Relaxed structures from a DFT study of these cases:
- tricarbonyl(trimethylenemethane)ruthenium adsorbed on a full inhibitor layer of pyridine (bound by pyridine → C5H4N* + ½ H2; 4.6 per nm²) on bare Mo(110)
- the reaction Ru(tmm)(CO)3 → C7H5O3Ru* + H* (by C-H scission; Ru(tmm)(CO)3 = tricarbonyl(trimethylenemethane)ruthenium) at a full inhibitor layer of pyridine (bound by pyridine → C5H4N* + ½ H2; 4.6 per nm²) on bare Mo(110)
- the reaction Ru(tmm)(CO)3 → Ru(tmm)(CO)2* + CO* (Ru(tmm)(CO)3 = tricarbonyl(trimethylenemethane)ruthenium) at a full inhibitor layer of pyridine (bound by pyridine → C5H4N* + ½ H2; 4.6 per nm²) on bare Mo(110)
- the reaction [C5H4N]* + Ru(tmm)(CO)3 → [C5H4N]Ru(tmm)(CO)2* + CO (Ru(tmm)(CO)3 = tricarbonyl(trimethylenemethane)ruthenium) at a full inhibitor layer of pyridine (bound by pyridine → C5H4N* + ½ H2; 4.6 per nm²) on bare Mo(110)
- tricarbonyl(trimethylenemethane)ruthenium adsorbed on a full inhibitor layer of pyridine (bound by pyridine → C5H4N* + ½ H2; 4.6 per nm²), less one molecule per cell, on bare Mo(110)
- the reaction Ru(tmm)(CO)3 → C7H5O3Ru* + H* (by C-H scission; Ru(tmm)(CO)3 = tricarbonyl(trimethylenemethane)ruthenium) at a full inhibitor layer of pyridine (bound by pyridine → C5H4N* + ½ H2; 4.6 per nm²), less one molecule per cell, on bare Mo(110)

They can include metastable forms and reference structures, such as a clean host or a free molecule. Learned potentials proposed many of the starting structures, and made any amorphous part.

A slab (C42H34Mo88N7O3Ru), relaxed in r2SCAN+rVV10 with the first 44 atoms held:
175
Lattice="12.9631 0 0 -6.1003 11.8623 0 0 0 30" pbc="T T F"
Mo 6.482 0 6
Mo 9.15 0.539 6
Mo 11.819 1.078 6
Mo 1.525 1.618 6
Mo 4.194 2.157 6
Mo 6.863 2.696 6
Mo 9.532 3.235 6
Mo -0.762 3.774 6
Mo 1.906 4.314 6
Mo 4.575 4.853 6
Mo 7.244 5.392 6
Mo -3.05 5.931 6
Mo -0.381 6.47 6
Mo 2.288 7.01 6
Mo 4.957 7.549 6
Mo 7.625 8.088 6
Mo -2.669 8.627 6
Mo 0 9.166 6
Mo 2.669 9.706 6
Mo 5.338 10.245 6
Mo -4.957 10.784 6
Mo -2.288 11.323 6
Mo 0 0 8.223
Mo 2.669 0.539 8.223
Mo 5.338 1.078 8.223
Mo 8.007 1.618 8.223
Mo 10.676 2.157 8.223
Mo 0.381 2.696 8.223
Mo 3.05 3.235 8.223
Mo 5.719 3.774 8.223
Mo 8.388 4.314 8.223
Mo -1.906 4.853 8.223
Mo 0.763 5.392 8.223
Mo 3.431 5.931 8.223
Mo 6.1 6.47 8.223
Mo 8.769 7.01 8.223
Mo -1.525 7.549 8.223
Mo 1.144 8.088 8.223
Mo 3.813 8.627 8.223
Mo 6.482 9.166 8.223
Mo -3.813 9.706 8.223
Mo -1.144 10.245 8.223
Mo 1.525 10.784 8.223
Mo 4.194 11.323 8.223
Mo 6.451 0.01 10.413
Mo 6.874 2.694 10.444
Mo -0.774 3.788 10.412
Mo 4.974 7.538 10.44
Mo 7.623 8.112 10.449
Mo 2.674 9.687 10.449
Mo 5.309 10.259 10.438
Mo -2.284 11.289 10.432
Mo 9.139 0.536 10.477
Mo 11.83 1.084 10.491
Mo 1.55 1.614 10.454
Mo 4.17 2.165 10.464
Mo 9.543 3.248 10.469
Mo 1.879 4.301 10.496
Mo 4.562 4.838 10.464
Mo 7.241 5.387 10.466
Mo 9.89 5.961 10.458
Mo -0.383 6.478 10.484
Mo 2.283 7.017 10.457
Mo -2.656 8.632 10.461
Mo 0.018 9.177 10.484
Mo -4.973 10.771 10.474
Mo 5.372 1.075 12.54
Mo 2.628 0.51 12.582
Mo 8.022 1.631 12.623
Mo 10.679 2.139 12.639
Mo 5.738 3.79 12.64
Mo 8.375 4.301 12.621
Mo -1.839 4.831 12.637
Mo 3.401 5.874 12.612
Mo 6.061 6.484 12.589
Mo 8.764 7.013 12.578
Mo -1.516 7.548 12.632
Mo 3.81 8.678 12.602
Mo -1.145 10.227 12.641
Mo 4.217 11.327 12.618
Mo 6.857 11.82 12.623
Mo 0.345 2.664 12.7
Mo 0.787 5.39 12.654
Mo 1.153 8.008 12.684
Mo 6.464 9.126 12.668
Mo -3.736 9.767 12.716
Mo 1.53 10.829 12.655
Mo 3.166 3.2 12.774
C 6.829 0.607 14.229
C 1.196 1.417 14.249
C -2.639 6.322 14.216
C 2.802 10.081 14.228
C -1.295 3.306 14.258
N -0.201 4.233 14.303
N 5.127 5.389 14.26
N 9.168 5.491 14.285
N 0.001 11.236 14.273
N 2.57 1.777 14.361
C 4.045 4.462 14.376
N 2.413 8.713 14.357
C 7.265 9.309 14.658
N -4.346 9.49 14.771
H 6.459 6.699 15.194
H 3.546 11.797 15.314
H 12.488 0.584 15.353
C 0.589 0.798 15.388
H 4.345 1.63 15.444
C 5.63 6.021 15.38
H -1.191 7.367 15.426
H -0.707 9.672 15.437
C 3.326 10.736 15.388
C 7.098 1.235 15.488
C 3.291 1.376 15.467
H 7.605 2.195 15.459
H 10.255 2.23 15.478
C 11.12 2.888 15.512
H 7.752 4.545 15.471
C 0.276 4.63 15.538
C 8.615 5.2 15.508
H 1.09 5.343 15.496
C -2.111 6.786 15.457
H 2.423 7.005 15.543
C 2.671 8.061 15.54
C -0.271 10.663 15.501
C 3.529 4.308 15.705
H 2.685 3.65 15.838
H 5.465 8.961 15.764
C 6.532 9.112 15.84
C -3.738 9.492 15.964
H -2.672 9.673 15.956
C 1.308 0.524 16.521
C 2.699 0.79 16.546
C 5.13 5.838 16.63
C 3.171 8.695 16.639
C 3.486 10.076 16.576
C 6.733 0.682 16.684
C -1.327 3.282 16.709
C -0.229 4.177 16.714
C 9.112 5.682 16.682
C -2.703 6.502 16.656
C -0.002 11.276 16.683
C 4.036 4.959 16.796
C 7.158 9.076 17.075
C -4.429 9.278 17.143
H 0.821 0.082 17.38
H 3.307 0.531 17.403
H 3.866 10.595 17.448
H 5.567 6.379 17.459
H 3.333 8.125 17.544
H 6.939 1.192 17.617
H 11.203 2.937 17.641
H 0.202 4.527 17.643
H 8.625 5.416 17.612
H -2.285 6.885 17.579
H 0.293 8.354 17.552
H -0.261 10.78 17.611
H 3.602 4.799 17.778
H 1.123 6.745 17.838
H 6.577 8.907 17.978
H -3.894 9.271 18.085
C 0.506 7.542 18.237
H -1.322 9.214 19.216
C -0.402 7.251 19.3
O 1.893 11.118 19.551
C 1.629 10.036 19.814
H 0.658 5.453 19.896
C -1.05 8.393 19.87
O 3.961 7.054 20.078
C 0.056 6.282 20.246
C 2.918 7.518 20.18
Ru 1.152 8.238 20.269
H -1.668 8.261 20.749
H -0.534 6.099 21.136
C 1.091 8.516 22.162
O 1.019 8.654 23.295

A slab (C42H34Mo88N7O3Ru), relaxed in r2SCAN+rVV10 with the first 44 atoms held:
175
Lattice="12.9631 0 0 -6.1003 11.8623 0 0 0 30" pbc="T T F"
Mo 6.482 0 6
Mo 9.15 0.539 6
Mo 11.819 1.078 6
Mo 1.525 1.618 6
Mo 4.194 2.157 6
Mo 6.863 2.696 6
Mo 9.532 3.235 6
Mo -0.762 3.774 6
Mo 1.906 4.314 6
Mo 4.575 4.853 6
Mo 7.244 5.392 6
Mo -3.05 5.931 6
Mo -0.381 6.47 6
Mo 2.288 7.01 6
Mo 4.957 7.549 6
Mo 7.625 8.088 6
Mo -2.669 8.627 6
Mo 0 9.166 6
Mo 2.669 9.706 6
Mo 5.338 10.245 6
Mo -4.957 10.784 6
Mo -2.288 11.323 6
Mo 0 0 8.223
Mo 2.669 0.539 8.223
Mo 5.338 1.078 8.223
Mo 8.007 1.618 8.223
Mo 10.676 2.157 8.223
Mo 0.381 2.696 8.223
Mo 3.05 3.235 8.223
Mo 5.719 3.774 8.223
Mo 8.388 4.314 8.223
Mo -1.906 4.853 8.223
Mo 0.763 5.392 8.223
Mo 3.431 5.931 8.223
Mo 6.1 6.47 8.223
Mo 8.769 7.01 8.223
Mo -1.525 7.549 8.223
Mo 1.144 8.088 8.223
Mo 3.813 8.627 8.223
Mo 6.482 9.166 8.223
Mo -3.813 9.706 8.223
Mo -1.144 10.245 8.223
Mo 1.525 10.784 8.223
Mo 4.194 11.323 8.223
Mo 6.452 0.009 10.413
Mo 6.873 2.693 10.439
Mo -0.774 3.79 10.415
Mo 4.973 7.538 10.442
Mo 7.622 8.113 10.448
Mo 5.309 10.26 10.439
Mo -2.283 11.289 10.433
Mo 9.14 0.537 10.477
Mo 11.831 1.085 10.492
Mo 1.55 1.614 10.454
Mo 4.17 2.164 10.462
Mo 9.544 3.248 10.466
Mo 1.879 4.3 10.497
Mo 4.562 4.838 10.463
Mo 7.241 5.388 10.463
Mo 9.892 5.963 10.458
Mo -0.383 6.478 10.486
Mo 2.282 7.018 10.457
Mo -2.655 8.632 10.461
Mo 0.017 9.177 10.487
Mo 2.675 9.686 10.452
Mo -4.974 10.772 10.475
Mo 5.373 1.075 12.536
Mo 2.629 0.509 12.581
Mo 8.027 1.633 12.616
Mo 10.681 2.139 12.642
Mo 5.734 3.79 12.633
Mo 8.377 4.298 12.606
Mo -1.843 4.829 12.642
Mo 3.4 5.874 12.612
Mo 6.063 6.486 12.587
Mo 8.762 7.019 12.577
Mo -1.518 7.544 12.639
Mo 3.806 8.678 12.61
Mo -1.141 10.227 12.646
Mo 4.217 11.327 12.618
Mo 6.858 11.821 12.626
Mo 0.344 2.664 12.703
Mo 0.788 5.392 12.655
Mo 1.149 8.007 12.69
Mo 6.461 9.127 12.672
Mo -3.736 9.765 12.712
Mo 1.533 10.827 12.658
Mo 3.167 3.198 12.774
C 6.838 0.623 14.219
C -2.647 6.337 14.227
C 2.8 10.074 14.235
C 1.199 1.415 14.25
C -1.284 3.31 14.267
N -0.188 4.236 14.304
N 5.129 5.391 14.256
N 9.163 5.496 14.259
N 0.007 11.257 14.276
N 2.572 1.775 14.361
C 4.051 4.46 14.374
N 2.404 8.707 14.369
C 7.269 9.302 14.662
N -4.339 9.469 14.763
H 6.456 6.709 15.186
H 3.554 11.787 15.317
H 12.494 0.575 15.353
C 0.595 0.789 15.387
H 4.349 1.626 15.441
H 7.627 2.225 15.423
H 7.721 4.514 15.381
C 5.632 6.026 15.374
C 3.319 10.73 15.397
C 7.111 1.271 15.467
C 3.295 1.37 15.464
H 10.29 2.224 15.504
C 11.15 2.887 15.527
C 0.3 4.635 15.533
C 8.597 5.148 15.46
H 1.112 5.35 15.483
C -2.127 6.734 15.495
H -1.215 7.328 15.5
H -0.689 9.706 15.466
C -0.263 10.703 15.513
H 2.371 7.01 15.573
C 2.63 8.063 15.564
C 3.541 4.302 15.704
H 2.699 3.642 15.84
H 5.474 8.985 15.792
C 6.544 9.119 15.853
C -3.719 9.469 15.949
H -2.651 9.641 15.926
C 1.317 0.511 16.518
C 2.706 0.778 16.543
C 5.137 5.839 16.625
C 3.454 10.08 16.593
C 6.738 0.74 16.669
C -1.281 3.279 16.719
C -0.189 4.183 16.716
C 9.103 5.545 16.659
C -2.708 6.358 16.674
C 3.114 8.704 16.668
C 0.003 11.335 16.686
C 4.048 4.954 16.794
C 7.183 9.083 17.082
C -4.399 9.267 17.136
H 0.832 0.067 17.377
H 3.314 0.517 17.4
H 5.577 6.383 17.451
H 3.828 10.602 17.465
H 6.942 1.265 17.595
H 0.253 4.538 17.639
H 8.62 5.227 17.574
H -2.272 6.655 17.617
H 3.258 8.142 17.582
H 0.619 8.397 17.59
H -0.25 10.849 17.618
H 11.263 2.926 17.654
H 3.613 4.791 17.775
H -1.203 8.568 17.79
H 6.61 8.935 17.993
H -3.857 9.276 18.075
C -0.252 8.279 18.224
H 1.921 7.162 19.282
C -0.243 7.286 19.252
O 2.45 10.855 19.742
H -2.337 7.58 19.751
C 1.024 7.082 19.883
C 1.546 10.187 19.952
C -1.362 7.317 20.143
O -2.117 11.209 20.085
C -1.294 10.422 20.197
Ru 0.04 9.057 20.304
H 1.08 6.427 20.744
H -1.358 6.668 21.01
C 0.226 9.04 22.21
O 0.33 8.995 23.348

A slab (C42H34Mo88N7O3Ru), relaxed in r2SCAN+rVV10 with the first 44 atoms held:
175
Lattice="12.9631 0 0 -6.1003 11.8623 0 0 0 30" pbc="T T F"
Mo 6.482 0 6
Mo 9.15 0.539 6
Mo 11.819 1.078 6
Mo 1.525 1.618 6
Mo 4.194 2.157 6
Mo 6.863 2.696 6
Mo 9.532 3.235 6
Mo -0.762 3.774 6
Mo 1.906 4.314 6
Mo 4.575 4.853 6
Mo 7.244 5.392 6
Mo -3.05 5.931 6
Mo -0.381 6.47 6
Mo 2.288 7.01 6
Mo 4.957 7.549 6
Mo 7.625 8.088 6
Mo -2.669 8.627 6
Mo 0 9.166 6
Mo 2.669 9.706 6
Mo 5.338 10.245 6
Mo -4.957 10.784 6
Mo -2.288 11.323 6
Mo 0 0 8.223
Mo 2.669 0.539 8.223
Mo 5.338 1.078 8.223
Mo 8.007 1.618 8.223
Mo 10.676 2.157 8.223
Mo 0.381 2.696 8.223
Mo 3.05 3.235 8.223
Mo 5.719 3.774 8.223
Mo 8.388 4.314 8.223
Mo -1.906 4.853 8.223
Mo 0.763 5.392 8.223
Mo 3.431 5.931 8.223
Mo 6.1 6.47 8.223
Mo 8.769 7.01 8.223
Mo -1.525 7.549 8.223
Mo 1.144 8.088 8.223
Mo 3.813 8.627 8.223
Mo 6.482 9.166 8.223
Mo -3.813 9.706 8.223
Mo -1.144 10.245 8.223
Mo 1.525 10.784 8.223
Mo 4.194 11.323 8.223
Mo 1.556 1.625 10.444
Mo 4.167 2.181 10.446
Mo 6.866 2.676 10.421
Mo 9.543 3.25 10.445
Mo -0.75 3.801 10.419
Mo 7.234 5.375 10.444
Mo -3.051 5.969 10.446
Mo 4.988 7.528 10.429
Mo 7.626 8.111 10.441
Mo 2.666 9.663 10.431
Mo 5.318 10.247 10.428
Mo -2.284 11.319 10.446
Mo 0.336 11.855 10.434
Mo 9.134 0.509 10.458
Mo 11.83 1.083 10.454
Mo 1.88 4.316 10.504
Mo 4.562 4.825 10.454
Mo -0.375 6.488 10.531
Mo 2.286 7.02 10.455
Mo -2.636 8.667 10.527
Mo -4.958 10.782 10.452
Mo 0.006 9.17 10.56
Mo 5.378 1.07 12.526
Mo 3.859 8.648 12.543
Mo -0.002 0.007 12.568
Mo 2.644 0.538 12.576
Mo 8.037 1.679 12.583
Mo 10.681 2.153 12.561
Mo 0.345 2.685 12.635
Mo 5.712 3.788 12.632
Mo 8.353 4.296 12.557
Mo 3.407 5.886 12.634
Mo 6.078 6.482 12.566
Mo 8.749 6.995 12.558
Mo 6.544 9.161 12.646
Mo 4.261 11.341 12.597
Mo -1.936 4.84 12.661
Mo 0.733 5.389 12.662
Mo -3.796 9.772 12.731
Mo 1.612 10.819 12.654
Mo 3.108 3.205 12.77
Mo -1.59 7.509 12.791
Mo 1.183 8.096 12.852
Mo -1.094 10.214 12.905
H 1.838 6.457 13.782
C 6.99 0.33 14.133
C 1.022 1.237 14.205
C -1.22 3.273 14.224
N 5.296 5.2 14.245
N 9.485 5.243 14.215
C 2.962 10.157 14.201
N -0.231 4.292 14.332
N 2.239 1.915 14.436
C 4.018 4.559 14.358
C -2.879 6.524 14.375
C -0.508 8.837 14.45
N 2.668 8.788 14.37
N -0.443 11.785 14.378
H -1.043 7.825 14.546
C 7.623 9.363 14.542
N -4.108 9.872 14.827
H 8.672 1.421 14.946
H 8.566 3.571 15.041
H 10.024 0.001 15.134
H 12.373 0.13 15.125
C 7.613 1.21 15.073
H 6.902 6.153 15.161
C 3.743 10.797 15.217
C 0.355 0.636 15.31
C 8.929 4.565 15.274
H 10.491 1.953 15.38
C 11.228 2.746 15.445
C 5.925 5.725 15.351
H 5.899 8.414 15.395
C 5.046 0.383 15.504
H 2.902 7.081 15.526
C 3.162 8.128 15.465
C 0.155 4.702 15.585
H 0.882 5.5 15.583
C 6.847 8.886 15.61
H 4.045 0.015 15.659
C 2.706 1.948 15.72
C 3.441 4.632 15.661
C -2.956 7.035 15.695
H 3.651 2.443 15.838
H 2.446 4.235 15.781
C 0.13 8.832 15.771
H -2.493 7.988 15.899
C -3.663 9.963 16.081
H 0.786 10.906 16.08
C 6.95 1.675 16.188
H -2.638 10.284 16.221
C 4.172 10.124 16.336
C 5.64 1.238 16.405
H -0.508 6.842 16.381
C 8.819 5.118 16.515
C 3.863 8.757 16.462
C 0.803 9.904 16.455
C 0.845 0.722 16.584
C 5.364 5.721 16.592
C 0.146 7.664 16.64
C -1.332 3.183 16.672
C -0.356 4.198 16.742
C 9.368 6.389 16.726
C 2.052 1.412 16.793
C 4.075 5.168 16.752
H 7.444 2.328 16.898
C 7.266 9.057 16.918
H 1.752 9.639 16.894
H 1.114 7.349 17.025
H 4.725 10.64 17.112
C -4.446 9.615 17.166
H 5.092 1.533 17.289
H 8.331 4.568 17.31
H 4.171 8.184 17.327
H 0.309 0.279 17.414
H 5.913 6.151 17.421
H 11.207 2.759 17.575
H -0.017 4.598 17.689
H 3.58 5.186 17.717
H 9.302 6.856 17.697
H 6.626 8.75 17.74
H 2.491 1.5 17.779
Ru -0.655 9.209 17.948
H -4.059 9.748 18.167
C -1.45 10.84 18.545
C -1.88 8.148 18.955
O -1.947 11.778 19.004
C 0.717 9.115 19.214
O -2.52 7.518 19.681
O 1.549 9.087 20.01

A slab (C37H30Mo88N6O3Ru), relaxed in r2SCAN+rVV10 with the first 44 atoms held:
165
Lattice="12.9631 0 0 -6.1003 11.8623 0 0 0 30" pbc="T T F"
Mo 6.482 0 6
Mo 9.15 0.539 6
Mo 11.819 1.078 6
Mo 1.525 1.618 6
Mo 4.194 2.157 6
Mo 6.863 2.696 6
Mo 9.532 3.235 6
Mo -0.762 3.774 6
Mo 1.906 4.314 6
Mo 4.575 4.853 6
Mo 7.244 5.392 6
Mo -3.05 5.931 6
Mo -0.381 6.47 6
Mo 2.288 7.01 6
Mo 4.957 7.549 6
Mo 7.625 8.088 6
Mo -2.669 8.627 6
Mo 0 9.166 6
Mo 2.669 9.706 6
Mo 5.338 10.245 6
Mo -4.957 10.784 6
Mo -2.288 11.323 6
Mo 0 0 8.223
Mo 2.669 0.539 8.223
Mo 5.338 1.078 8.223
Mo 8.007 1.618 8.223
Mo 10.676 2.157 8.223
Mo 0.381 2.696 8.223
Mo 3.05 3.235 8.223
Mo 5.719 3.774 8.223
Mo 8.388 4.314 8.223
Mo -1.906 4.853 8.223
Mo 0.763 5.392 8.223
Mo 3.431 5.931 8.223
Mo 6.1 6.47 8.223
Mo 8.769 7.01 8.223
Mo -1.525 7.549 8.223
Mo 1.144 8.088 8.223
Mo 3.813 8.627 8.223
Mo 6.482 9.166 8.223
Mo -3.813 9.706 8.223
Mo -1.144 10.245 8.223
Mo 1.525 10.784 8.223
Mo 4.194 11.323 8.223
Mo 6.444 0.018 10.419
Mo 1.536 1.599 10.448
Mo 4.171 2.173 10.44
Mo 6.875 2.686 10.441
Mo 4.576 4.85 10.45
Mo 4.973 7.528 10.44
Mo 7.61 8.104 10.443
Mo -2.648 8.618 10.448
Mo 9.141 0.525 10.486
Mo 11.805 1.09 10.46
Mo 9.541 3.25 10.48
Mo -0.752 3.764 10.458
Mo 1.898 4.316 10.468
Mo 7.248 5.386 10.469
Mo -3.057 5.951 10.452
Mo -0.383 6.472 10.497
Mo 2.275 7.023 10.458
Mo 0.011 9.183 10.494
Mo 2.667 9.688 10.462
Mo 5.337 10.253 10.472
Mo -4.954 10.782 10.452
Mo -2.29 11.318 10.469
Mo 2.641 0.552 12.61
Mo 5.321 1.067 12.586
Mo 8.017 1.622 12.62
Mo 10.7 2.152 12.635
Mo 0.39 2.703 12.604
Mo 3.093 3.21 12.616
Mo 5.745 3.772 12.615
Mo 8.384 4.293 12.619
Mo 3.411 5.874 12.599
Mo 6.069 6.487 12.61
Mo 8.76 7.01 12.595
Mo -1.53 7.556 12.648
Mo 3.804 8.662 12.573
Mo 6.498 9.157 12.627
Mo -3.799 9.715 12.61
Mo -1.112 10.209 12.638
Mo 6.839 11.845 12.631
Mo -1.91 4.855 12.687
Mo 0.783 5.419 12.657
Mo 1.169 7.997 12.722
Mo 1.541 10.832 12.691
Mo 4.233 11.337 12.653
C 6.883 0.552 14.23
C -1.189 3.297 14.249
C 4.106 4.344 14.236
C -2.658 6.467 14.246
C 2.801 10.073 14.245
C 7.54 10.275 14.234
N -0.08 4.196 14.295
N 5.119 5.352 14.267
N 9.288 5.466 14.273
N -4.439 11.304 14.269
N -0.23 11.409 14.269
N 2.502 8.684 14.377
C 3.498 10.716 15.316
H 3.592 11.798 15.287
H 2.841 0.699 15.445
H 8.001 4.301 15.428
H 6.367 6.55 15.435
H 2.868 6.93 15.437
C 3.082 7.995 15.417
H -1.561 10.3 15.435
C 7.23 1.165 15.479
H 7.991 1.941 15.455
H 10.445 2.124 15.475
C 11.288 2.808 15.502
H 2.913 3.05 15.483
C 3.683 3.816 15.499
C 0.453 4.542 15.521
C 8.76 5.075 15.49
H 1.302 5.215 15.467
C 5.608 5.775 15.492
C -2.282 7.036 15.502
H -1.52 7.81 15.483
H 6.378 8.938 15.462
C 7.134 9.719 15.487
C -0.794 11.068 15.489
C -3.982 11.753 15.497
C 3.81 8.606 16.406
C 3.987 10.003 16.386
C 6.64 0.821 16.66
C -1.133 3.18 16.698
C -0.038 4.079 16.701
C 4.201 4.243 16.689
C 5.193 5.258 16.678
C 9.137 5.628 16.673
C -2.849 6.651 16.682
C 7.647 10.147 16.677
C -4.375 11.208 16.677
C -0.451 11.665 16.659
H 0.115 8.768 16.927
H 0.376 6.949 17.003
H 4.207 7.998 17.208
H 4.513 10.506 17.188
C 0.481 7.913 17.485
H 6.911 1.323 17.581
H 11.434 2.798 17.631
H 3.866 3.81 17.624
H 0.426 4.39 17.628
H 8.676 5.28 17.59
H 5.631 5.628 17.596
H -2.554 7.126 17.609
H 7.331 9.696 17.611
H -0.958 11.369 17.568
H -3.963 11.592 17.601
C 1.549 8.124 18.408
H 1.153 10.244 18.565
H 1.848 6.007 18.763
C 1.505 9.372 19.102
C 1.898 6.993 19.209
O -2.472 9.808 19.328
C -1.594 9.085 19.472
O -1.634 5.253 19.665
C -1.082 6.258 19.66
Ru -0.106 7.903 19.653
H 2.218 9.552 19.897
H 2.622 7.119 20.005
C 0.097 8.053 21.551
O 0.255 8.155 22.68

A slab (C37H30Mo88N6O3Ru), relaxed in r2SCAN+rVV10 with the first 44 atoms held:
165
Lattice="12.9631 0 0 -6.1003 11.8623 0 0 0 30" pbc="T T F"
Mo 6.482 0 6
Mo 9.15 0.539 6
Mo 11.819 1.078 6
Mo 1.525 1.618 6
Mo 4.194 2.157 6
Mo 6.863 2.696 6
Mo 9.532 3.235 6
Mo -0.762 3.774 6
Mo 1.906 4.314 6
Mo 4.575 4.853 6
Mo 7.244 5.392 6
Mo -3.05 5.931 6
Mo -0.381 6.47 6
Mo 2.288 7.01 6
Mo 4.957 7.549 6
Mo 7.625 8.088 6
Mo -2.669 8.627 6
Mo 0 9.166 6
Mo 2.669 9.706 6
Mo 5.338 10.245 6
Mo -4.957 10.784 6
Mo -2.288 11.323 6
Mo 0 0 8.223
Mo 2.669 0.539 8.223
Mo 5.338 1.078 8.223
Mo 8.007 1.618 8.223
Mo 10.676 2.157 8.223
Mo 0.381 2.696 8.223
Mo 3.05 3.235 8.223
Mo 5.719 3.774 8.223
Mo 8.388 4.314 8.223
Mo -1.906 4.853 8.223
Mo 0.763 5.392 8.223
Mo 3.431 5.931 8.223
Mo 6.1 6.47 8.223
Mo 8.769 7.01 8.223
Mo -1.525 7.549 8.223
Mo 1.144 8.088 8.223
Mo 3.813 8.627 8.223
Mo 6.482 9.166 8.223
Mo -3.813 9.706 8.223
Mo -1.144 10.245 8.223
Mo 1.525 10.784 8.223
Mo 4.194 11.323 8.223
Mo 6.445 0.018 10.419
Mo 1.537 1.599 10.447
Mo 4.171 2.173 10.441
Mo 6.875 2.685 10.44
Mo 4.577 4.851 10.449
Mo 4.973 7.53 10.44
Mo 7.61 8.104 10.443
Mo -2.648 8.617 10.448
Mo 9.141 0.526 10.484
Mo 11.806 1.09 10.458
Mo 9.542 3.25 10.481
Mo -0.753 3.763 10.457
Mo 1.899 4.317 10.466
Mo 7.248 5.386 10.471
Mo -3.059 5.948 10.453
Mo -0.383 6.47 10.497
Mo 2.277 7.024 10.457
Mo 0.012 9.184 10.491
Mo 2.666 9.689 10.461
Mo 5.337 10.253 10.471
Mo -4.954 10.782 10.451
Mo -2.291 11.318 10.469
Mo 2.643 0.552 12.61
Mo 5.32 1.069 12.588
Mo 8.015 1.623 12.621
Mo 10.698 2.151 12.635
Mo 0.39 2.701 12.6
Mo 3.091 3.21 12.616
Mo 5.745 3.772 12.618
Mo 8.384 4.292 12.62
Mo 3.41 5.875 12.596
Mo 6.069 6.487 12.608
Mo 8.763 7.011 12.598
Mo -1.529 7.561 12.643
Mo 3.803 8.665 12.574
Mo 6.497 9.156 12.628
Mo -3.802 9.712 12.611
Mo -1.112 10.21 12.634
Mo 6.837 11.844 12.628
Mo -1.9 4.855 12.693
Mo 0.781 5.418 12.652
Mo 1.166 7.997 12.718
Mo 1.54 10.831 12.689
Mo 4.232 11.337 12.65
C 6.881 0.559 14.231
C 4.098 4.354 14.235
C -2.653 6.459 14.242
C 2.797 10.065 14.245
C 7.535 10.283 14.233
C -1.184 3.261 14.251
N -0.112 4.206 14.288
N 5.12 5.353 14.266
N 9.284 5.466 14.273
N -4.426 11.294 14.267
N -0.213 11.396 14.267
N 2.494 8.677 14.375
C 3.483 10.706 15.326
H 3.584 11.786 15.296
H 2.884 0.663 15.44
H 7.992 4.313 15.433
H 6.37 6.546 15.436
H 2.84 6.921 15.438
C 3.055 7.985 15.424
H -1.515 10.252 15.431
C 7.226 1.165 15.485
H 7.971 1.956 15.462
H 10.496 2.049 15.486
C 11.308 2.77 15.509
H 2.878 3.083 15.48
C 3.659 3.838 15.497
C 0.408 4.581 15.513
C 8.76 5.078 15.493
H 1.233 5.283 15.455
C 5.606 5.778 15.491
C -2.26 7.019 15.496
H -1.488 7.782 15.476
H 6.347 8.97 15.464
C 7.119 9.736 15.487
C -0.76 11.031 15.488
C -3.956 11.733 15.494
C 3.769 8.594 16.423
C 3.953 9.992 16.403
C 6.655 0.794 16.666
C -1.131 3.175 16.702
C -0.069 4.112 16.696
C 4.174 4.266 16.687
C 5.179 5.269 16.677
C 9.154 5.621 16.675
C -2.82 6.633 16.68
C 7.639 10.157 16.677
C -4.361 11.198 16.675
C -0.416 11.62 16.661
H 0.135 8.747 16.986
H 0.376 6.926 17.077
H 4.153 7.986 17.232
H 4.47 10.493 17.212
H 6.925 1.291 17.59
H 11.448 2.788 17.638
H 3.827 3.844 17.623
H 0.384 4.448 17.621
H 8.698 5.274 17.594
H 5.614 5.641 17.596
H -2.51 7.099 17.607
C 0.484 7.892 17.556
H 7.311 9.717 17.611
H -0.912 11.305 17.571
H -3.939 11.574 17.598
C 1.541 8.098 18.493
H 1.163 10.223 18.634
H 1.813 5.979 18.866
C 1.498 9.349 19.18
C 1.865 6.968 19.306
O -2.483 9.818 19.345
C -1.611 9.091 19.505
O -1.687 5.264 19.702
C -1.127 6.264 19.714
Ru -0.135 7.899 19.713
H 2.199 9.527 19.987
H 2.577 7.091 20.114
C 0.038 8.058 21.613
O 0.18 8.169 22.743
